Relaxed point defects in ZrSn2O6 (P-31m)

Each is one defect in a periodic cell, named by the atoms that it adds and removes. Nearby atoms may have rearranged, and its site needn't be the most stable one. Unless it was free, the lattice is the bulk crystal's, which may come from another functional.

O in place of one Sn atom (O49Sn15Zr8, charge -5, atomic moments summing to 0.9 μB), loosely relaxed in r2SCAN:
72
Lattice="10.5329 0 0 5.2665 9.1218 0 2.6332 -4.5609 9.158" pbc="T T T"
Zr 10.528 0.026 0.023
Zr 13.147 4.523 0.036
Zr 5.295 0.011 0.063
Zr 8.03 4.483 0.215
O 9.873 4.98 0.703
O 9.655 1.355 1.099
O 6.891 2.857 1.081
O 12.438 3.081 1.083
O 1.785 -0.008 1.176
O 7.057 0.024 1.199
O 4.304 1.483 1.182
O 4.444 4.54 1.19
O 7.064 6.117 1.207
O 12.347 6.113 1.185
O 14.943 7.545 1.173
O 9.716 7.651 1.227
Sn 2.447 1.619 2.29
Sn 8.089 1.626 2.27
Sn 5.238 2.954 2.27
O 8.736 4 2.257
Sn 10.57 5.925 2.293
Sn 5.299 6.06 2.283
Sn 13.172 7.618 2.284
Sn 7.965 7.655 2.299
O 6.12 1.452 3.343
O 11.462 -1.57 3.385
O 6.155 -1.542 3.376
O 8.791 -0.047 3.376
O 3.5 0.076 3.391
O 14.053 3.019 3.393
O 6.129 4.501 3.361
O 14.101 6.105 3.392
O 8.871 6.23 3.447
O 11.443 1.369 3.498
O 11.545 4.679 3.479
O 8.481 2.602 3.938
Zr 8.028 4.456 4.348
Zr 5.287 -0.001 4.518
Zr 10.55 0.031 4.541
Zr 13.142 4.557 4.542
O 9.722 4.548 5.726
O 7.046 6.056 5.75
O 9.677 -1.573 5.782
O 4.421 -1.548 5.752
O 7.057 -0.008 5.754
O 12.33 -0.045 5.791
O 4.383 1.518 5.761
O 9.697 1.454 5.832
O 12.32 3.014 5.773
O 6.999 3.054 5.833
O 14.96 4.544 5.769
O 12.341 6.118 5.788
Sn 5.315 -3.046 6.84
Sn 13.192 -1.568 6.844
Sn 10.571 -3.072 6.853
Sn 7.96 -1.503 6.905
Sn 7.917 1.524 6.866
Sn 13.165 1.49 6.894
Sn 10.548 3.027 6.853
Sn 15.806 3.023 6.87
O 3.572 -3.056 7.94
O 6.197 -1.541 7.946
O 14.116 -0.038 7.883
O 11.412 1.55 7.933
O 8.806 -3.071 7.957
O 11.455 -1.57 7.994
O 8.78 0.009 8.004
O 6.175 1.525 7.966
O 8.817 3.02 7.954
O 14.061 3.01 7.985
O 16.65 4.539 7.986
O 11.43 4.556 7.952

O in place of one Sn atom (O49Sn15Zr8, charge +1, atomic moments summing to 0.8 μB), loosely relaxed in r2SCAN:
72
Lattice="10.5329 0 0 5.2665 9.1218 0 2.6332 -4.5609 9.158" pbc="T T T"
Zr 7.96 4.612 0.038
Zr 15.763 9.107 0.021
O 9.58 1.321 1.059
O 9.55 4.616 1.128
O 6.985 -0.074 1.16
O 4.395 1.52 1.174
O 7.08 3.039 1.244
O 12.338 3.123 1.189
O 4.413 4.529 1.164
O 12.264 6.035 1.183
O 7 6.147 1.184
O 14.866 7.531 1.163
O 9.62 7.593 1.2
O 1.717 0.036 1.257
Sn 7.962 1.445 2.146
Sn 2.615 1.559 2.2
Sn 10.468 5.954 2.199
Sn 5.265 6.072 2.25
Sn 5.301 3.012 2.271
Sn 13.119 7.547 2.284
Sn 7.894 7.621 2.325
O 10.422 2.839 3.086
O 13.966 3.066 3.311
O 6.083 -1.591 3.352
O 11.39 -1.528 3.401
O 8.734 -0.049 3.388
O 3.431 0.079 3.394
O 6.232 1.516 3.353
O 11.129 1.702 3.397
O 6.126 4.55 3.389
O 8.742 6.083 3.403
O 14.07 6.085 3.389
O 9.138 2.803 3.485
O 11.379 4.865 3.681
Zr 5.285 -0.027 4.535
Zr 13.26 4.6 4.636
Zr 10.406 -0.172 4.668
Zr 7.821 4.718 4.666
O 4.359 -1.521 5.743
O 7.015 -0.024 5.744
O 12.261 -0.007 5.729
O 9.674 1.489 5.728
O 4.38 1.55 5.685
O 7.044 3.024 5.683
O 12.258 3.034 5.692
O 9.599 -1.61 5.8
O 9.601 4.563 5.773
O 14.979 4.605 5.762
O 6.993 6.128 5.808
O 12.293 6.091 5.795
Sn 7.921 1.515 6.815
Sn 13.154 1.534 6.797
Sn 15.81 3.03 6.796
Sn 5.241 -3.038 6.85
Sn 7.862 -1.517 6.94
Sn 13.171 -1.471 6.912
Sn 10.521 3.037 6.851
Sn 10.52 -3.048 6.993
O 14.059 0.057 7.936
O 6.165 1.552 7.908
O 11.434 1.555 7.922
O 8.788 2.987 7.925
O 14.051 3.037 7.899
O 16.666 4.503 7.92
O 3.542 -2.965 8.014
O 8.76 -3.033 8.021
O 6.102 -1.531 7.97
O 11.411 -1.514 7.963
O 8.736 0.007 7.952
O 11.37 4.562 7.953
Zr 5.317 0.096 9.079
Zr 13.134 4.496 9.151

Zr in place of one O atom (O47Sn16Zr9, charge +2), loosely relaxed in r2SCAN:
72
Lattice="10.5329 0 0 5.2665 9.1218 0 2.6332 -4.5609 9.158" pbc="T T T"
Zr 7.899 4.543 0.041
Zr 13.131 4.766 0.007
Zr 2.605 1.464 0.494
O 4.536 1.452 1.054
O 12.227 3.164 1.082
O 9.744 7.589 1.116
O 7.148 -0.037 1.171
O 9.726 1.444 1.204
O 7.012 2.989 1.173
O 9.673 4.517 1.166
O 4.359 4.552 1.177
O 7.015 6.054 1.159
O 12.229 6.133 1.189
O 14.886 7.52 1.165
Sn 7.79 7.862 1.954
Sn 5.239 3.012 2.246
Sn 7.91 1.523 2.306
Sn 10.556 3.024 2.3
Sn 5.316 6.058 2.303
Sn 10.429 6.078 2.298
Sn 13.172 7.56 2.333
O 11.362 -1.473 3.347
O 6.108 1.482 3.345
O 8.694 6.061 3.322
O 6.187 -1.636 3.424
O 8.667 -0.016 3.436
Sn 13.184 1.376 3.396
O 8.771 3.035 3.353
O 6.129 4.516 3.366
O 11.403 4.569 3.371
O 14.093 6.105 3.4
O 14.152 3.204 3.504
O 3.69 -0.385 3.561
O 11.135 1.573 3.623
Zr 7.898 4.602 4.463
Zr 5.399 -0.107 4.558
Zr 10.397 -0.095 4.614
Zr 13.144 4.658 4.562
O 4.227 1.486 5.573
O 12.301 0.016 5.697
O 7.022 2.968 5.685
O 9.665 4.477 5.717
O 14.926 4.618 5.708
O 4.379 -1.564 5.816
O 9.56 -1.541 5.833
O 9.602 1.479 5.847
O 12.273 3.051 5.782
O 7.056 6.068 5.812
O 12.322 6.126 5.814
O 7.003 -0.091 5.91
Sn 15.755 2.997 6.588
Sn 5.253 -3.112 6.661
Sn 10.526 -3.027 6.818
Sn 13.172 -1.524 6.872
Sn 7.873 1.503 6.888
Sn 13.112 1.497 6.885
Sn 10.497 3.003 6.879
Sn 7.871 -1.549 7.054
O 14.032 0.006 7.933
O 6.071 1.588 7.876
O 14.118 2.974 7.861
O 16.54 4.488 7.874
O 8.826 -3.078 7.989
O 11.441 -1.563 7.961
O 11.399 1.54 7.998
O 8.737 3.05 7.986
O 3.619 -3.138 8.098
O 6.039 -1.689 8.12
O 8.71 -0.002 8.068
O 11.32 4.616 8.06
Zr 18.105 4.428 9.039
Zr 13.404 4.416 9.13

Zr in place of one O atom (O47Sn16Zr9, charge +4), loosely relaxed in r2SCAN:
72
Lattice="10.5329 0 0 5.2665 9.1218 0 2.6332 -4.5609 9.158" pbc="T T T"
Zr 13.22 4.758 0.019
Zr 10.765 9.045 0.006
Zr 7.826 4.51 0.072
Zr 2.589 1.458 0.392
O 4.438 1.45 1.094
O 12.33 3.093 1.129
O 9.668 4.485 1.147
O 14.887 7.496 1.146
O 9.764 7.622 1.123
O 7.155 -0.006 1.165
O 9.731 1.445 1.178
O 6.952 2.98 1.193
O 4.369 4.514 1.213
O 7.016 6.059 1.154
O 12.229 6.1 1.161
Sn 7.803 7.908 2.013
Sn 7.923 1.552 2.293
Sn 5.176 2.961 2.309
Sn 10.613 2.991 2.272
Sn 5.345 6.045 2.289
Sn 10.409 6.049 2.252
Sn 13.158 7.559 2.269
O 8.669 6.172 3.296
O 6.171 -1.646 3.385
O 11.363 -1.502 3.376
O 8.667 -0.024 3.399
O 11.387 1.411 3.378
O 6.128 1.472 3.364
O 8.839 3.023 3.351
O 6.099 4.486 3.384
O 11.406 4.554 3.357
O 14.094 6.113 3.36
O 3.619 -0.011 3.47
O 14.008 3.074 3.471
Sn 13.145 1.474 4.306
Zr 7.89 4.607 4.434
Zr 5.425 -0.142 4.504
Zr 13.171 4.74 4.499
Zr 10.337 -0.134 4.551
O 4.342 -1.543 5.741
O 4.203 1.456 5.713
O 7.014 2.99 5.661
O 9.684 4.455 5.656
O 14.905 4.598 5.685
O 9.552 -1.553 5.782
O 12.334 0.119 5.757
O 9.64 1.482 5.778
O 12.346 2.899 5.76
O 7.058 6.067 5.789
O 12.314 6.129 5.768
O 6.995 -0.077 5.858
Sn 5.232 -3.107 6.574
Sn 15.764 3.014 6.611
Sn 10.519 -3.026 6.793
Sn 7.884 1.516 6.829
Sn 13.171 -1.541 6.872
Sn 10.503 2.996 6.855
Sn 7.863 -1.54 7.015
Sn 13.128 1.478 7.241
O 11.421 -1.536 7.913
O 6.088 1.58 7.862
O 14.153 3.027 7.933
O 8.736 3.057 7.942
O 16.534 4.506 7.869
O 3.628 -3.132 8.046
O 8.813 -3.054 7.967
O 14.062 -0.092 8.025
O 8.687 0.01 8.024
O 11.321 4.624 7.994
O 6.026 -1.712 8.068
O 11.333 1.573 8.073
Zr 18.095 4.405 9.029

Zr in place of one O atom (O47Sn16Zr9, charge +6), loosely relaxed in r2SCAN:
72
Lattice="10.5329 0 0 5.2665 9.1218 0 2.6332 -4.5609 9.158" pbc="T T T"
Zr 13.187 4.805 0.011
Zr 10.727 9.03 0.015
Zr 7.864 4.507 0.063
Zr 2.655 1.603 0.244
O 4.434 1.448 1.091
O 9.723 1.45 1.139
O 12.315 3.12 1.105
O 12.236 6.167 1.147
O 14.885 7.543 1.131
O 7.122 -0.001 1.157
O 6.943 3.011 1.172
O 4.36 4.537 1.181
O 9.676 4.491 1.167
O 7.095 6.168 1.222
O 9.633 7.613 1.239
Sn 7.903 1.565 2.242
Sn 5.325 6.071 2.221
Sn 5.169 2.984 2.289
Sn 10.611 2.968 2.266
Sn 10.521 5.999 2.258
Sn 13.169 7.603 2.283
Sn 8.005 7.522 2.512
O 11.423 -1.443 3.298
O 11.39 1.379 3.325
O 8.833 2.986 3.345
O 6.107 4.526 3.345
O 14.118 6.148 3.349
O 6.172 -1.625 3.394
O 3.575 0.006 3.398
O 8.665 0.019 3.392
O 6.121 1.5 3.355
O 11.453 4.512 3.353
O 14.01 3.084 3.45
O 8.868 6.008 3.488
Sn 13.124 1.502 4.281
Zr 5.481 -0.086 4.524
Zr 7.832 4.438 4.496
Zr 13.205 4.755 4.488
Zr 10.295 -0.064 4.582
O 4.336 -1.501 5.717
O 12.322 0.112 5.723
O 4.199 1.443 5.671
O 6.99 2.944 5.695
O 9.671 4.384 5.653
O 14.917 4.587 5.668
O 9.55 -1.548 5.764
O 9.629 1.48 5.802
O 12.34 2.889 5.751
O 7.055 6.056 5.772
O 12.307 6.127 5.771
O 7.013 -0.072 5.871
Sn 5.191 -3.125 6.451
Sn 15.716 2.998 6.621
Sn 10.51 -3.021 6.774
Sn 13.159 -1.54 6.856
Sn 7.885 1.509 6.895
Sn 10.508 2.994 6.884
Sn 7.874 -1.547 7.013
Sn 13.105 1.463 7.204
O 11.408 -1.526 7.908
O 6.073 1.597 7.866
O 14.108 3.008 7.941
O 16.47 4.499 7.854
O 3.622 -3.137 7.998
O 8.789 -3.085 7.961
O 14.048 -0.087 8.012
O 8.7 0.002 8.05
O 8.736 3.07 7.979
O 11.288 4.632 8.017
O 6.017 -1.656 8.052
O 11.334 1.571 8.081
Zr 18.03 4.443 8.966

Zr in place of one O atom (O47Sn16Zr9, charge -2), loosely relaxed in r2SCAN:
72
Lattice="10.5329 0 0 5.2665 9.1218 0 2.6332 -4.5609 9.158" pbc="T T T"
Zr 13.198 4.658 0.02
Zr 15.227 9.061 0.021
O 1.232 0.413 0.248
Zr 7.776 7.954 0.6
O 4.645 1.586 1.004
O 12.269 3.105 1.019
O 7.236 -0.017 1.068
O 9.515 1.65 1.063
O 9.676 4.577 1.08
O 7.011 6.122 1.124
O 9.766 7.704 1.124
O 6.996 3.09 1.164
O 4.446 4.665 1.174
O 12.242 6.178 1.183
O 14.863 7.527 1.234
Sn 2.684 1.307 2.115
Sn 7.863 1.586 2.244
Sn 5.203 3.072 2.245
Sn 10.594 3.069 2.17
Sn 10.457 6.135 2.218
Sn 5.34 6.1 2.332
Sn 13.137 7.579 2.372
O 13.949 3.073 3.218
O 11.33 1.527 3.259
O 8.865 2.987 3.316
O 11.407 4.588 3.291
O 6.119 -1.511 3.369
O 8.639 0.066 3.359
O 6.22 1.68 3.374
O 6.137 4.546 3.353
O 8.911 5.804 3.434
O 14.024 6.049 3.365
O 10.987 -1.448 3.477
O 3.85 0.47 3.6
Sn 2.717 -1.365 3.949
Zr 10.415 0.151 4.517
Zr 7.935 4.422 4.512
Zr 13.117 4.543 4.466
Zr 5.431 0.102 4.611
O 4.245 -1.345 5.517
O 7.069 6.15 5.496
O 9.493 -1.427 5.646
O 12.248 -0.009 5.632
O 14.931 4.593 5.573
O 12.287 2.973 5.667
O 9.614 4.435 5.689
O 12.29 6.079 5.749
O 7.125 0.085 5.82
O 4.419 1.578 5.782
O 9.557 1.555 5.769
O 7.034 3.002 5.787
Sn 10.547 -2.898 6.487
Sn 10.554 3.029 6.705
Sn 15.753 3.106 6.739
Sn 13.164 1.452 6.769
Sn 5.205 -2.989 6.855
Sn 7.879 -1.507 6.875
Sn 7.885 1.552 6.988
Sn 13.292 -1.731 7.462
O 16.564 4.731 7.669
O 8.866 -3.038 7.802
O 11.156 -1.432 7.817
O 14.038 3.056 7.841
O 6.225 -1.25 7.983
O 8.749 0.014 7.997
O 14.088 0.136 7.975
O 11.388 1.585 7.963
O 6.154 1.773 8.042
O 8.876 2.983 8.044
O 11.467 4.288 8.124
Zr 8.118 -4.495 9.059
Zr 10.494 -0.062 9.109

Zr in place of one O atom (O47Sn16Zr9, charge -4), loosely relaxed in r2SCAN:
72
Lattice="10.5329 0 0 5.2665 9.1218 0 2.6332 -4.5609 9.158" pbc="T T T"
Zr 13.12 4.606 0.004
Zr 8.215 8.908 0.411
O 9.92 7.616 0.929
O 4.56 1.417 1.121
O 7.298 -0.005 1.159
O 9.676 1.579 1.207
O 7.012 2.958 1.172
O 12.184 3.228 1.184
O 4.377 4.525 1.157
O 9.628 4.584 1.193
O 6.94 5.921 1.155
O 12.313 6.147 1.207
O 14.917 7.568 1.288
Sn 5.231 2.977 2.221
Sn 10.486 6.161 2.186
Sn 7.928 1.537 2.309
Sn 10.503 3.121 2.295
Sn 5.268 6.01 2.267
Sn 2.489 1.512 2.447
Sn 13.184 7.592 2.379
Sn 7.756 7.659 2.757
O 6.119 -1.47 3.304
O 14.009 3.053 3.349
O 8.743 0.026 3.448
O 6.189 1.552 3.365
O 8.778 3.034 3.389
O 6.078 4.477 3.361
O 11.339 4.658 3.386
O 14.045 6.039 3.378
O 8.807 6.054 3.419
O 11.248 1.636 3.537
O 11.184 -1.629 3.604
O 3.509 0.129 3.734
Zr 5.304 0.039 4.586
Zr 7.869 4.526 4.576
Zr 13.082 4.578 4.577
Zr 10.471 0.059 4.692
O 4.532 -1.486 5.585
O 6.955 6.006 5.606
O 12.267 6.179 5.629
O 9.534 -1.476 5.714
O 4.384 1.591 5.7
O 6.999 2.979 5.714
O 12.297 3.012 5.683
O 9.556 4.604 5.708
O 14.891 4.598 5.683
O 12.277 -0.076 5.765
O 7.053 0.005 5.776
O 9.556 1.514 5.824
Sn 10.541 -2.962 6.676
Sn 5.174 -2.988 6.79
Sn 13.153 1.511 6.783
Sn 15.787 3.069 6.755
Sn 7.832 -1.545 6.884
Sn 7.818 1.479 6.922
Sn 10.471 3.033 6.963
Sn 13.228 -1.558 7.063
O 14.089 3.028 7.833
O 11.856 5 7.835
O 8.928 -2.912 7.881
O 11.279 -1.548 7.934
O 6.048 1.572 7.942
O 16.582 4.618 7.855
O 6.091 -1.442 7.951
O 8.694 -0.033 7.982
O 14.1 0.164 7.958
O 11.518 1.259 7.969
O 8.392 2.951 8.101
O 4.119 -3.734 8.511
Zr 8.25 -4.497 9.036
Zr 10.49 -0.019 9.138
Zr 18.211 4.501 9.139

Zr in place of one O atom (O47Sn16Zr9, charge +3, atomic moments summing to 0.7 μB), loosely relaxed in r2SCAN:
72
Lattice="10.5329 0 0 5.2665 9.1218 0 2.6332 -4.5609 9.158" pbc="T T T"
Zr 13.214 4.704 0.012
Zr 10.719 9.08 0.037
Zr 7.838 4.512 0.069
Zr 2.465 1.384 0.394
O 4.412 1.417 1.107
O 12.3 3.085 1.122
O 9.786 7.59 1.121
O 7.139 -0.006 1.166
O 9.702 1.465 1.196
O 6.945 2.981 1.18
O 4.367 4.513 1.208
O 9.667 4.484 1.157
O 7.027 6.043 1.165
O 12.239 6.072 1.163
O 14.898 7.48 1.157
Sn 7.828 7.907 2.039
Sn 13.163 7.553 2.241
Sn 7.916 1.556 2.284
Sn 5.151 2.935 2.276
Sn 10.608 2.987 2.285
Sn 5.353 6.033 2.291
Sn 10.421 6.039 2.264
O 8.686 6.151 3.314
O 6.188 -1.645 3.38
O 11.35 -1.513 3.393
O 8.662 -0.029 3.393
O 11.393 1.407 3.383
O 6.133 1.483 3.361
O 8.828 3.023 3.358
O 6.091 4.461 3.374
O 11.412 4.548 3.369
O 14.094 6.112 3.359
O 3.644 -0.017 3.515
O 14.001 3.081 3.462
Sn 13.159 1.479 4.306
Zr 7.877 4.601 4.44
Zr 5.448 -0.133 4.503
Zr 10.331 -0.139 4.547
Zr 13.183 4.743 4.511
O 9.685 4.463 5.647
O 4.358 -1.519 5.71
O 4.213 1.49 5.723
O 7.014 2.984 5.676
O 14.906 4.6 5.695
O 7.036 6.097 5.738
O 9.546 -1.55 5.788
O 12.339 0.14 5.751
O 9.636 1.478 5.772
O 12.351 2.905 5.757
O 12.313 6.128 5.768
O 7.012 -0.076 5.865
Sn 5.222 -3.086 6.57
Sn 15.779 3.037 6.662
Sn 10.529 -3.017 6.805
Sn 13.171 -1.525 6.83
Sn 7.889 1.514 6.844
Sn 10.501 2.997 6.836
Sn 7.858 -1.547 7.031
Sn 13.142 1.503 7.247
O 3.584 -3.086 7.94
O 11.427 -1.507 7.894
O 6.09 1.566 7.877
O 8.757 3.038 7.944
O 16.584 4.546 7.856
O 8.819 -3.054 7.97
O 14.057 -0.083 8.009
O 8.693 0.007 8.031
O 14.152 3.052 7.954
O 11.294 4.617 7.984
O 6.018 -1.717 8.054
O 11.338 1.575 8.06
Zr 18.18 4.414 9.068

Zr in place of one O atom (O47Sn16Zr9, charge +1, atomic moments summing to 0.7 μB), loosely relaxed in r2SCAN:
72
Lattice="10.5329 0 0 5.2665 9.1218 0 2.6332 -4.5609 9.158" pbc="T T T"
Zr 7.905 4.541 0.035
Zr 13.128 4.72 0.005
Zr 10.739 9.006 0.003
Zr 2.506 1.383 0.46
O 4.504 1.423 1.082
O 12.212 3.148 1.077
O 9.802 7.547 1.11
O 7.133 -0.04 1.179
O 9.663 1.479 1.203
O 6.995 2.993 1.162
O 4.353 4.549 1.179
O 9.675 4.518 1.171
O 7.009 6.022 1.157
O 12.255 6.101 1.2
O 14.885 7.508 1.185
Sn 7.84 7.83 1.966
Sn 5.212 2.992 2.225
Sn 7.899 1.534 2.302
Sn 10.547 3.014 2.294
Sn 5.321 6.051 2.306
Sn 10.455 6.06 2.314
Sn 13.172 7.557 2.326
O 6.119 1.503 3.348
O 8.692 6.076 3.311
O 6.199 -1.638 3.433
O 11.35 -1.478 3.361
O 8.651 -0.015 3.438
Sn 13.141 1.36 3.388
O 8.754 3.055 3.352
O 6.12 4.5 3.362
O 11.406 4.551 3.381
O 14.094 6.101 3.405
O 14.146 3.19 3.506
O 3.725 -0.356 3.577
O 11.07 1.569 3.633
Zr 7.88 4.6 4.465
Zr 5.411 -0.077 4.563
Zr 10.382 -0.105 4.612
Zr 13.166 4.649 4.567
O 4.277 1.508 5.617
O 12.318 0.05 5.669
O 7.032 2.972 5.705
O 9.665 4.48 5.699
O 14.932 4.615 5.719
O 4.395 -1.539 5.784
O 9.551 -1.548 5.837
O 12.278 3.048 5.776
O 7.036 6.1 5.762
O 12.325 6.117 5.812
O 7.019 -0.087 5.922
O 9.595 1.471 5.854
Sn 5.244 -3.095 6.64
Sn 15.781 3.021 6.648
Sn 10.535 -3.021 6.831
Sn 13.178 -1.51 6.832
Sn 7.878 1.502 6.91
Sn 13.137 1.516 6.885
Sn 10.498 2.999 6.861
Sn 7.867 -1.557 7.061
O 11.447 -1.529 7.931
O 14.03 0.011 7.924
O 6.085 1.582 7.908
O 14.12 2.997 7.882
O 16.591 4.534 7.871
O 3.583 -3.083 7.99
O 8.829 -3.076 7.996
O 11.41 1.542 7.985
O 8.76 3.04 7.992
O 11.296 4.608 8.035
O 6.034 -1.703 8.1
O 8.712 -0.01 8.074
Zr 18.184 4.436 9.1

Zr in place of one O atom (O47Sn16Zr9, charge +5, atomic moments summing to 0.6 μB), loosely relaxed in r2SCAN:
72
Lattice="10.5329 0 0 5.2665 9.1218 0 2.6332 -4.5609 9.158" pbc="T T T"
Zr 13.207 4.765 0.01
Zr 10.753 9.046 0.002
Zr 7.843 4.505 0.063
Zr 2.605 1.494 0.362
O 4.437 1.446 1.099
O 12.324 3.102 1.118
O 14.885 7.516 1.138
O 7.139 -0.002 1.162
O 9.72 1.449 1.164
O 6.948 2.995 1.186
O 4.366 4.521 1.196
O 9.67 4.488 1.155
O 7.043 6.114 1.17
O 12.234 6.123 1.153
O 9.709 7.619 1.166
Sn 7.912 1.558 2.276
Sn 5.173 2.97 2.302
Sn 10.612 2.98 2.267
Sn 10.467 6.023 2.253
Sn 5.33 6.053 2.255
Sn 13.164 7.579 2.271
Sn 7.915 7.712 2.252
O 11.397 -1.48 3.336
O 11.394 1.392 3.345
O 8.838 3.011 3.349
O 6.172 -1.637 3.385
O 3.601 -0.004 3.443
O 8.666 -0.006 3.397
O 6.122 1.482 3.364
O 6.103 4.506 3.365
O 11.424 4.535 3.356
O 8.741 6.128 3.354
O 14.104 6.13 3.355
O 14.007 3.081 3.46
Sn 13.135 1.491 4.299
Zr 5.451 -0.123 4.516
Zr 7.868 4.537 4.465
Zr 13.184 4.75 4.497
Zr 10.317 -0.101 4.566
O 4.344 -1.526 5.733
O 12.329 0.118 5.74
O 4.2 1.451 5.693
O 7.006 2.978 5.671
O 9.681 4.439 5.656
O 14.909 4.594 5.678
O 9.551 -1.548 5.773
O 9.635 1.483 5.782
O 12.342 2.898 5.755
O 7.057 6.065 5.779
O 12.311 6.13 5.772
O 7.001 -0.075 5.867
Sn 5.219 -3.108 6.545
Sn 15.743 3.007 6.614
Sn 10.516 -3.022 6.781
Sn 13.169 -1.541 6.863
Sn 7.884 1.517 6.856
Sn 10.503 2.999 6.865
Sn 7.866 -1.543 7.019
Sn 13.116 1.471 7.226
O 11.415 -1.529 7.908
O 6.08 1.585 7.86
O 14.131 3.02 7.936
O 16.506 4.505 7.859
O 3.623 -3.131 8.034
O 8.807 -3.065 7.965
O 14.055 -0.09 8.018
O 8.692 0.009 8.033
O 8.735 3.066 7.953
O 11.307 4.626 8.008
O 6.019 -1.712 8.074
O 11.33 1.571 8.073
Zr 18.066 4.425 9.001

Zr in place of one O atom (O47Sn16Zr9, charge -3, atomic moments summing to 0.8 μB), loosely relaxed in r2SCAN:
72
Lattice="10.5329 0 0 5.2665 9.1218 0 2.6332 -4.5609 9.158" pbc="T T T"
Zr 3.123 0.068 0.463
O 9.914 7.708 0.913
O 4.686 1.431 1.06
O 7.372 -0.011 1.161
O 9.682 1.559 1.222
O 7.043 2.951 1.191
O 12.187 3.258 1.172
O 4.361 4.5 1.178
O 9.617 4.609 1.163
O 6.914 5.876 1.202
O 12.31 6.181 1.186
O 14.924 7.535 1.303
Sn 10.477 6.192 2.141
Sn 5.247 2.966 2.233
Sn 10.503 3.139 2.249
Sn 7.949 1.537 2.35
Sn 5.229 5.958 2.321
Sn 13.192 7.584 2.414
Sn 2.485 1.539 2.61
Sn 7.679 7.608 2.566
O 6.115 -1.472 3.285
O 8.778 6.1 3.349
O 6.192 1.531 3.366
O 8.801 3.056 3.388
O 14.037 3.078 3.416
O 6.085 4.453 3.4
O 11.316 4.677 3.366
O 14.02 6.03 3.411
O 8.759 0.021 3.47
O 11.202 -1.632 3.575
O 11.226 1.662 3.557
O 3.505 0.001 3.652
Zr 5.281 0.007 4.56
Zr 7.924 4.551 4.569
Zr 13.006 4.58 4.614
Zr 10.475 0.072 4.718
O 4.522 -1.5 5.563
O 4.33 1.56 5.645
O 7.002 6.021 5.637
O 12.234 6.2 5.632
O 9.533 -1.461 5.709
O 7.003 2.991 5.671
O 12.26 3.019 5.734
O 14.862 4.619 5.683
O 12.29 -0.094 5.756
O 7.042 -0.011 5.752
O 9.568 4.59 5.756
O 9.588 1.54 5.869
Sn 10.554 -2.948 6.639
Sn 15.769 3.046 6.656
Sn 5.145 -2.981 6.806
Sn 13.124 1.494 6.786
Sn 7.817 -1.541 6.885
Sn 7.805 1.475 6.873
Sn 13.272 -1.576 7.025
Sn 10.45 3.02 7.15
O 14.106 2.99 7.812
O 16.506 4.593 7.836
O 11.919 5.054 7.824
O 8.972 -2.856 7.882
O 11.363 -1.58 7.924
O 14.08 0.138 7.945
O 6.025 1.566 7.881
O 6.078 -1.45 7.961
O 8.679 -0.026 7.979
O 11.484 1.234 7.967
O 8.346 2.947 8.073
O 4.043 -3.83 8.72
Zr 13.691 4.62 8.97
Zr 10.464 -0.057 9.135
Zr 18.076 4.441 9.121
Zr 15.749 0.063 9.154

Sn in place of one O atom (O47Sn17Zr8, charge +2), loosely relaxed in r2SCAN:
72
Lattice="10.5329 0 0 5.2665 9.1218 0 2.6332 -4.5609 9.158" pbc="T T T"
Zr 13.169 4.599 0.02
Sn 7.709 8.051 0.836
O 9.7 7.628 1.02
O 7.107 0.001 1.129
O 4.45 1.551 1.124
O 9.66 1.557 1.131
O 12.325 2.979 1.126
O 9.69 4.53 1.117
O 4.427 4.619 1.143
O 7.051 6.112 1.089
O 12.24 6.119 1.143
O 14.925 7.653 1.139
O 7.03 3.04 1.153
Sn 7.91 1.543 2.23
Sn 10.604 3.057 2.24
Sn 5.318 6.131 2.247
Sn 10.459 6.12 2.213
Sn 2.714 1.507 2.279
Sn 5.27 3.094 2.251
Sn 13.154 7.573 2.281
O 6.111 -1.51 3.341
O 11.443 1.458 3.279
O 14.052 3.098 3.322
O 6.188 4.603 3.34
O 11.444 4.577 3.308
O 14.037 6.071 3.326
O 8.635 0.025 3.377
O 6.241 1.67 3.399
O 8.886 2.924 3.377
O 11.003 -1.458 3.475
O 3.794 0.354 3.512
O 8.944 5.725 3.473
Sn 2.657 -1.51 3.856
Zr 10.348 0.094 4.54
Zr 7.939 4.361 4.52
Zr 13.148 4.591 4.487
Zr 5.462 0.121 4.556
O 14.964 4.563 5.64
O 7.083 6.183 5.641
O 4.283 -1.525 5.689
O 9.538 -1.447 5.736
O 12.312 -0.07 5.685
O 12.288 3.004 5.686
O 4.42 1.523 5.786
O 9.553 1.582 5.809
O 9.66 4.539 5.797
O 12.25 6.073 5.796
O 7.079 0.071 5.857
O 7.07 3.024 5.893
Sn 10.5 -2.974 6.618
Sn 5.227 -3.044 6.839
Sn 13.173 1.511 6.799
Sn 10.57 3.035 6.761
Sn 15.771 3.049 6.798
Sn 7.851 -1.505 6.901
Sn 13.167 -1.508 7.001
Sn 7.908 1.541 7.047
O 16.543 4.653 7.848
O 8.823 -3.016 7.879
O 11.368 -1.577 7.908
O 6.076 -1.527 7.939
O 11.408 1.532 7.916
O 14.034 3.066 7.88
O 3.494 -3.075 7.987
O 8.757 -0.019 8.03
O 14.02 0.038 7.978
O 6.131 1.617 8.043
O 8.9 3.105 8.13
O 11.313 4.488 8.087
Zr 12.837 -4.489 9.022
Zr 8.075 -4.498 9.092
Zr 10.559 -0.049 9.133
